Relaxed structures: Fm-3m ScSb(100) on R-3m RbDyS2(0001)

5 cells of ScSb(100) on 6 of RbDyS2(0001), with [011] along [11-20]; the film is strained by +1.1% and −2.7% in the plane and +0.5% along its normal. The learned potential PET-MAD placed the film on the substrate, for up to three pairs of terminations. DFT then relaxed up to 6 Å on each side of the interface, with the rest of the substrate held and the rest of the film rigid, and the same atoms of each slab alone.

The interface (18 Dy, 18 Rb, 36 S, 20 Sb and 20 Sc atoms), relaxed in r2SCAN+rVV10:
112
Lattice="-2.0206 3.4999 0 -18.1858 -10.4996 0 0 0 48" pbc="T T F"
Rb -16.191 -7.015 6.622
Rb -10.129 -3.515 6.622
Rb -4.067 -0.015 6.622
S -18.183 -8.162 8.696
S -14.155 -8.171 8.671
S -12.121 -4.662 8.696
S -8.094 -4.671 8.671
S -6.06 -1.163 8.696
S -2.032 -1.171 8.671
Dy -14.133 -5.827 10.132
Dy -8.071 -2.327 10.132
Dy -2.009 1.172 10.132
Dy -16.188 -9.344 10.174
Dy -10.126 -5.844 10.174
Dy -4.064 -2.344 10.174
S -16.154 -6.99 11.641
S -12.141 -7.006 11.64
S -10.092 -3.49 11.641
S -6.079 -3.507 11.64
S -4.03 0.01 11.641
S -0.017 -0.007 11.64
Rb -18.186 -8.166 13.95
Rb -14.144 -8.166 13.95
Rb -12.124 -4.666 13.95
Rb -8.083 -4.666 13.95
Rb -6.062 -1.167 13.95
Rb -2.021 -1.167 13.95
S -16.165 -9.333 16.283
S -14.144 -5.833 16.283
S -10.103 -5.833 16.283
S -8.083 -2.333 16.283
S -4.041 -2.333 16.283
S -2.021 1.167 16.283
Dy -16.165 -7 17.755
Dy -12.124 -7 17.755
Dy -10.103 -3.5 17.755
Dy -6.062 -3.5 17.755
Dy -4.041 0 17.755
Dy 0 0 17.755
S -18.186 -8.166 19.226
S -14.144 -8.166 19.226
S -12.124 -4.666 19.226
S -8.083 -4.666 19.226
S -6.062 -1.167 19.226
S -2.021 -1.167 19.226
Rb -16.165 -9.333 21.559
Rb -14.144 -5.833 21.559
Rb -10.103 -5.833 21.559
Rb -8.083 -2.333 21.559
Rb -4.041 -2.333 21.559
Rb -2.021 1.167 21.559
S -18.178 -10.495 23.862
S -16.175 -7.005 23.862
S -12.108 -6.99 23.871
S -10.111 -3.504 23.872
S -6.048 -3.491 23.877
S -4.056 -0.008 23.871
Dy -14.13 -8.158 25.332
Dy -8.068 -4.658 25.345
Dy -2.008 -1.159 25.34
Dy -18.207 -8.179 25.368
Dy -12.14 -4.675 25.382
Dy -6.08 -1.177 25.388
S -16.163 -9.332 26.791
S -14.157 -5.84 26.785
S -10.095 -5.828 26.811
S -8.094 -2.339 26.799
S -4.031 -2.327 26.816
S -2.031 1.161 26.786
Rb -16.163 -7 28.897
Rb -10.088 -3.49 28.93
Rb -4.026 0.009 28.933
Sb -17.195 -5.28 32.276
Sb -13.545 -3.174 32.272
Sb -9.934 -1.088 32.264
Sb -6.27 1.027 32.263
Sb -2.661 3.111 32.269
Sc -7.091 -1.78 32.545
Sc -18.026 -8.094 32.591
Sc -14.343 -5.968 32.594
Sc -10.74 -3.887 32.658
Sc -3.446 0.324 32.66
Sc -17.195 -5.281 35.311
Sc -13.559 -3.182 35.318
Sc -9.916 -1.079 35.31
Sc -6.288 1.016 35.31
Sc -2.646 3.119 35.317
Sb -18.003 -8.081 35.426
Sb -14.367 -5.982 35.428
Sb -7.092 -1.781 35.402
Sb -10.726 -3.88 35.461
Sb -3.457 0.317 35.462
Sb -17.195 -5.282 38.27
Sb -13.558 -3.182 38.27
Sb -9.921 -1.082 38.27
Sb -6.284 1.018 38.27
Sb -2.647 3.118 38.27
Sc -18.003 -8.082 38.365
Sc -14.366 -5.982 38.365
Sc -10.729 -3.882 38.365
Sc -7.092 -1.782 38.365
Sc -3.455 0.318 38.365
Sc -17.196 -5.275 41.102
Sc -13.559 -3.175 41.102
Sc -9.921 -1.075 41.102
Sc -6.284 1.025 41.102
Sc -2.647 3.124 41.102
Sb -18.002 -8.078 41.418
Sb -14.365 -5.978 41.418
Sb -10.728 -3.878 41.418
Sb -7.091 -1.779 41.418
Sb -3.454 0.321 41.418

The strained slab of Fm-3m ScSb(100) alone (20 Sb and 20 Sc atoms), relaxed in r2SCAN+rVV10:
40
Lattice="-2.0206 3.4999 0 -18.1858 -10.4996 0 0 0 22.4" pbc="T T F"
Sb -17.194 -5.28 6.657
Sb -13.557 -3.18 6.657
Sb -9.92 -1.08 6.657
Sb -6.283 1.02 6.657
Sb -2.646 3.12 6.657
Sc -18.003 -8.079 6.936
Sc -14.366 -5.979 6.936
Sc -10.728 -3.879 6.936
Sc -7.091 -1.779 6.936
Sc -3.454 0.321 6.936
Sc -17.197 -5.283 9.664
Sc -13.559 -3.183 9.664
Sc -9.922 -1.083 9.664
Sc -6.285 1.017 9.664
Sc -2.648 3.117 9.664
Sb -18.005 -8.082 9.791
Sb -14.368 -5.983 9.791
Sb -10.73 -3.883 9.791
Sb -7.093 -1.783 9.791
Sb -3.456 0.317 9.791
Sb -17.199 -5.288 12.629
Sb -13.562 -3.188 12.629
Sb -9.925 -1.088 12.629
Sb -6.288 1.012 12.629
Sb -2.651 3.112 12.629
Sc -18.007 -8.088 12.724
Sc -14.37 -5.988 12.724
Sc -10.733 -3.888 12.724
Sc -7.096 -1.788 12.724
Sc -3.458 0.312 12.724
Sc -17.2 -5.281 15.461
Sc -13.562 -3.181 15.461
Sc -9.925 -1.081 15.461
Sc -6.288 1.019 15.461
Sc -2.651 3.119 15.461
Sb -18.006 -8.084 15.777
Sb -14.369 -5.984 15.777
Sb -10.732 -3.884 15.777
Sb -7.095 -1.784 15.777
Sb -3.458 0.315 15.777
